Relaxed structures: F-43m BeTe(110) on I-42d AgAlS2(101)

3 cells of BeTe(110) on 2 of AgAlS2(101), with [001] along [010]; the film is strained by +1.1% and −1.8% in the plane and +0.0% along its normal. The learned potential PET-MAD placed the film on the substrate, for up to three pairs of terminations. DFT then relaxed up to 6 Å on each side of the interface, with the rest of the substrate held and the rest of the film rigid, and the same atoms of each slab alone.

The interface (16 Ag, 16 Al, 30 Be, 32 S and 30 Te atoms), relaxed in r2SCAN+rVV10:
124
Lattice="5.7075 0 0 0 11.7561 0 0 0 53.76" pbc="T T F"
S 4.214 0.353 7.424
S 1.361 6.231 7.424
S 4.085 3.973 8.225
S 1.231 9.851 8.225
Al 3.216 1.971 8.439
Al 0.363 7.849 8.439
Al 2.831 5.673 8.974
Al 5.684 11.551 8.974
S 1.316 1.601 9.495
S 4.169 7.479 9.495
Ag 5.572 3.585 10.235
Ag 2.718 9.463 10.235
S 1.691 5.254 10.903
S 4.545 11.132 10.903
Ag 2.859 1.194 11.483
Ag 0.005 7.072 11.483
S 4.281 3.135 12.373
S 1.427 9.013 12.373
Al 2.854 4.829 12.776
Al 0 10.707 12.776
S 1.175 0.767 13.4
S 4.029 6.645 13.4
Al 0 2.583 14.024
Al 2.854 8.461 14.024
S 1.427 4.276 14.427
S 4.281 10.154 14.427
Ag 2.854 0.336 15.271
Ag 0 6.214 15.271
S 4.532 2.152 15.895
S 1.679 8.03 15.895
Ag 2.854 3.968 16.519
Ag 0 9.846 16.519
S 1.427 0.028 17.362
S 4.281 5.906 17.362
Al 0 1.722 17.766
Al 2.854 7.6 17.766
S 1.175 3.538 18.39
S 4.029 9.416 18.39
Al 0 5.353 19.013
Al 2.854 11.232 19.013
S 4.281 1.169 19.417
S 1.427 7.047 19.417
Ag 2.854 3.107 20.261
Ag 0 8.985 20.261
S 4.532 4.923 20.885
S 1.679 10.801 20.885
Ag 3.068 6.899 21.365
Ag 5.518 0.754 21.629
S 1.394 2.67 22.33
S 4.33 8.794 22.397
Al 0.021 4.403 22.699
Al 2.818 10.43 22.819
S 1.256 6.278 23.067
S 3.943 0.455 23.654
Al 0.144 8.054 23.929
Al 2.691 2.31 24.137
S 4.253 3.899 24.305
S 1.357 9.913 24.463
Ag 3.112 6.152 24.654
Ag 3.117 8.773 25.708
Ag 5.334 0.61 25.816
S 5.112 7.186 25.799
S 1.388 2.442 26.046
Ag 0.122 4.7 26.297
Be 2.252 2.502 27.939
Te 3.684 0.542 28.131
Te 3.611 4.526 28.175
Te 3.46 8.485 28.472
Be 2.373 6.436 28.776
Be 2.369 10.481 28.831
Te 0.736 2.554 30.091
Be 4.929 0.677 30.23
Be 4.914 4.44 30.233
Te 0.607 6.434 30.319
Be 4.982 8.447 30.356
Te 0.607 10.456 30.354
Te 3.523 0.632 32.245
Be 2.045 2.56 32.197
Te 3.524 4.49 32.254
Be 2.094 6.453 32.283
Te 3.513 8.435 32.3
Be 2.104 10.421 32.297
Be 4.935 0.599 34.254
Te 0.665 2.56 34.253
Be 4.935 4.517 34.254
Te 0.665 6.479 34.253
Be 4.935 8.436 34.254
Te 0.665 10.397 34.253
Te 3.519 0.601 36.249
Te 3.519 4.519 36.249
Te 3.519 8.438 36.249
Be 2.081 2.558 36.25
Be 2.081 6.477 36.25
Be 2.081 10.395 36.25
Be 4.935 0.599 38.247
Te 0.665 2.56 38.246
Be 4.935 4.517 38.247
Te 0.665 6.479 38.246
Be 4.935 8.436 38.247
Te 0.665 10.397 38.246
Te 3.519 0.601 40.242
Be 2.081 2.558 40.243
Te 3.519 4.519 40.242
Be 2.081 6.477 40.243
Te 3.519 8.438 40.242
Be 2.081 10.395 40.243
Be 4.947 0.601 42.211
Te 0.676 2.561 42.236
Be 4.947 4.52 42.211
Te 0.676 6.479 42.236
Be 4.947 8.439 42.211
Te 0.676 10.398 42.236
Te 3.516 0.603 44.198
Te 3.516 4.521 44.198
Te 3.516 8.44 44.198
Be 2.072 2.562 44.28
Be 2.072 6.481 44.28
Be 2.072 10.399 44.28
Be 5.348 0.599 45.711
Be 5.348 4.518 45.711
Be 5.348 8.437 45.711
Te 0.776 2.559 46.356
Te 0.776 6.478 46.356
Te 0.776 10.396 46.356

The strained slab of F-43m BeTe(110) alone (30 Be and 30 Te atoms), relaxed in r2SCAN+rVV10:
60
Lattice="5.7075 0 0 0 11.7561 0 0 0 32" pbc="T T F"
Te 3.631 0.595 6.891
Te 3.632 4.514 6.892
Te 3.631 8.432 6.891
Be 2.498 2.554 7.54
Be 2.498 6.472 7.542
Be 2.498 10.391 7.54
Be 4.926 0.599 8.966
Te 0.664 2.556 9.047
Be 4.927 4.517 8.967
Te 0.663 6.477 9.049
Be 4.926 8.435 8.966
Te 0.663 10.394 9.046
Te 3.53 0.595 11.012
Be 2.089 2.555 11.034
Te 3.531 4.513 11.012
Be 2.091 6.473 11.034
Te 3.532 8.432 11.012
Be 2.09 10.392 11.034
Be 4.936 0.589 13.007
Te 0.667 2.551 13.006
Be 4.936 4.508 13.007
Te 0.667 6.47 13.006
Be 4.936 8.427 13.007
Te 0.667 10.388 13.006
Te 3.521 0.591 15.003
Be 2.083 2.549 15.004
Te 3.521 4.51 15.003
Be 2.083 6.468 15.004
Te 3.521 8.429 15.003
Be 2.083 10.386 15.004
Be 4.936 0.589 17
Te 0.667 2.551 16.999
Be 4.936 4.508 17
Te 0.667 6.47 16.999
Be 4.936 8.427 17
Te 0.667 10.388 16.999
Te 3.521 0.591 18.995
Be 2.083 2.549 18.996
Te 3.521 4.51 18.995
Be 2.083 6.468 18.996
Te 3.521 8.429 18.995
Be 2.083 10.386 18.996
Be 4.949 0.592 20.964
Te 0.678 2.552 20.989
Be 4.949 4.511 20.964
Te 0.678 6.47 20.989
Be 4.949 8.429 20.964
Te 0.678 10.389 20.989
Te 3.518 0.593 22.951
Be 2.074 2.553 23.033
Te 3.518 4.512 22.951
Be 2.074 6.471 23.033
Te 3.518 8.431 22.951
Be 2.074 10.39 23.033
Be 5.35 0.59 24.464
Be 5.35 4.509 24.464
Be 5.35 8.428 24.464
Te 0.778 2.55 25.109
Te 0.778 6.468 25.109
Te 0.778 10.387 25.109

The interface (16 Ag, 16 Al, 30 Be, 32 S and 30 Te atoms), relaxed in r2SCAN+rVV10:
124
Lattice="5.7075 0 0 0 11.7561 0 0 0 53.76" pbc="T T F"
S 2.004 2.576 7.281
S 4.857 8.454 7.281
Ag 0.199 1.154 7.759
Ag 3.052 7.032 7.759
Ag 0.299 3.887 8.54
Ag 3.152 9.765 8.54
S 4.156 0.287 9.087
S 1.302 6.165 9.087
Al 2.778 2.108 9.3
Al 5.631 7.986 9.3
S 4.008 3.885 10.026
S 1.154 9.763 10.026
Al 2.858 5.718 10.678
Al 0.005 11.596 10.678
S 1.434 1.535 11.064
S 4.288 7.413 11.064
Ag 5.686 3.453 11.901
Ag 2.833 9.331 11.901
S 1.679 5.259 12.536
S 4.532 11.137 12.536
Ag 2.854 1.197 13.159
Ag 0 7.075 13.159
S 4.281 3.135 14.003
S 1.427 9.013 14.003
Al 2.854 4.829 14.407
Al 0 10.707 14.407
S 1.175 0.767 15.031
S 4.029 6.645 15.031
Al 0 2.583 15.654
Al 2.854 8.461 15.654
S 1.427 4.276 16.058
S 4.281 10.154 16.058
Ag 2.854 0.336 16.902
Ag 0 6.214 16.902
S 4.532 2.152 17.526
S 1.679 8.03 17.526
Ag 2.854 3.968 18.149
Ag 0 9.846 18.149
S 1.427 0.028 18.993
S 4.281 5.906 18.993
Al 0 1.722 19.397
Al 2.854 7.6 19.397
S 1.175 3.538 20.02
S 4.029 9.416 20.02
Al 0 5.353 20.644
Al 2.854 11.232 20.644
S 1.381 7.088 21.038
S 4.296 1.16 21.066
Ag 2.79 3.046 21.934
Ag 5.641 9.024 21.993
S 4.612 4.8 22.54
S 1.614 10.876 22.462
Ag 2.764 6.393 23.055
Ag 5.633 0.913 23.269
S 3.951 8.567 23.85
S 1.53 2.766 24.125
Al 0.142 4.537 24.417
Al 2.725 10.449 24.393
Al 0.199 8.283 24.792
S 1.218 6.359 25.073
S 4.061 0.322 25.159
Al 3.069 2.235 25.685
S 1.056 9.982 25.77
S 4.542 3.89 26.119
Be 4.301 4.25 28.244
Te 2.974 6.242 28.32
Te 2.935 2.203 28.422
Te 3.1 10.078 28.437
Be 4.222 0.264 28.936
Be 4.208 8.103 28.986
Te 0.159 4.241 30.263
Be 1.551 2.304 30.445
Be 1.706 6.135 30.37
Be 1.713 10.083 30.426
Te 0.261 0.288 30.486
Te 0.302 8.116 30.478
Be 4.493 0.301 32.443
Te 3.07 2.279 32.38
Be 4.536 4.229 32.353
Te 3.077 6.159 32.406
Be 4.521 8.12 32.428
Te 3.088 10.088 32.439
Te 0.227 0.298 34.398
Be 1.665 2.256 34.4
Te 0.227 4.217 34.398
Be 1.665 6.175 34.4
Te 0.227 8.136 34.398
Be 1.665 10.093 34.4
Be 4.518 0.296 36.396
Te 3.08 2.258 36.395
Be 4.518 4.215 36.396
Te 3.08 6.176 36.395
Be 4.518 8.134 36.396
Te 3.08 10.095 36.395
Te 0.227 0.298 38.391
Be 1.665 2.256 38.392
Te 0.227 4.217 38.391
Be 1.665 6.175 38.392
Te 0.227 8.136 38.391
Be 1.665 10.093 38.392
Be 4.518 0.296 40.389
Te 3.08 2.258 40.387
Be 4.518 4.215 40.389
Te 3.08 6.176 40.387
Be 4.518 8.134 40.389
Te 3.08 10.095 40.387
Te 0.215 0.299 42.382
Be 1.652 2.258 42.356
Te 0.215 4.218 42.382
Be 1.652 6.177 42.356
Te 0.215 8.137 42.382
Be 1.652 10.096 42.356
Te 3.083 2.26 44.343
Te 3.083 6.178 44.343
Te 3.083 10.097 44.343
Be 4.527 0.3 44.425
Be 4.527 4.219 44.425
Be 4.527 8.138 44.425
Be 1.251 2.257 45.857
Be 1.251 6.175 45.857
Be 1.251 10.094 45.857
Te 0.115 0.297 46.502
Te 0.115 4.216 46.502
Te 0.115 8.135 46.502
